Relaxed structures from a DFT study of gaseous Co(CO)(NO)(PH3); name: carbonyl(nitrosyl)(phosphine)cobalt

They can include metastable forms and fragments. An ion may have rearranged or come apart. Learned potentials proposed many of the starting structures.

The neutral form of Co(CO)(NO)(PH3) (1 C, 1 Co, 3 H, 1 N, 2 O and 1 P atoms, singlet), relaxed in ωB97X-D3(BJ):
9
pbc="F F F"
Co -0.636 0.007 0.559
C -2.018 -0.136 -0.606
O -2.898 -0.129 -1.329
N -0.58 1.144 1.835
O -0.561 1.973 2.672
P 1.236 -0.585 -0.519
H 1.399 -0.167 -1.854
H 2.491 -0.166 -0.039
H 1.567 -1.941 -0.719

The cation of Co(CO)(NO)(PH3) (1 C, 1 Co, 3 H, 1 N, 2 O and 1 P atoms, charge +1, doublet), relaxed in ωB97X-D3(BJ):
9
pbc="F F F"
Co -0.491 0.398 0.468
C -1.971 -0.013 -0.716
O -2.827 -0.251 -1.399
N -0.62 1.349 1.962
O -0.835 1.968 2.885
P 1.319 -0.642 -0.575
H 1.619 -0.227 -1.882
H 2.586 -0.552 0.022
H 1.221 -2.029 -0.766

The anion of Co(CO)(NO)(PH3) (1 C, 1 Co, 3 H, 1 N, 2 O and 1 P atoms, charge -1, doublet), relaxed in ωB97X-D3(BJ):
9
pbc="F F F"
Co -0.634 0.351 0.456
C -1.782 0.208 -0.853
O -2.507 0.086 -1.765
N -0.594 0.923 2.074
O -0.512 1.309 3.212
P 1.047 -0.49 -0.515
H 0.985 -0.96 -1.853
H 2.269 0.221 -0.719
H 1.727 -1.65 -0.036

The neutral form of Co(NO)(PH3) (1 Co, 3 H, 1 N, 1 O and 1 P atoms, singlet), relaxed in ωB97X-D3(BJ):
7
pbc="F F F"
Co 0.421 -0.328 1.01
N 1.393 0.824 1.849
O 2.05 1.668 2.369
P -0.709 -0.536 -0.85
H -0.663 0.604 -1.671
H -2.106 -0.737 -0.873
H -0.387 -1.496 -1.833

The cation of Co(NO)(PH3) (1 Co, 3 H, 1 N, 1 O and 1 P atoms, charge +1, doublet), relaxed in ωB97X-D3(BJ):
7
pbc="F F F"
Co 0.762 -0.028 0.699
N 1.506 1.011 1.898
O 1.989 1.681 2.674
P -0.754 -0.565 -0.982
H -0.959 0.423 -1.955
H -2.066 -0.83 -0.561
H -0.479 -1.691 -1.773

The anion of Co(NO)(PH3) (1 Co, 3 H, 1 N, 1 O and 1 P atoms, charge -1, doublet), relaxed in ωB97X-D3(BJ):
7
pbc="F F F"
Co 0.419 -0.07 0.708
N 1.189 -0.099 2.323
O 1.736 -0.146 3.408
P -0.548 0.042 -1.086
H -1.097 1.261 -1.612
H -1.742 -0.693 -1.394
H 0.044 -0.295 -2.348
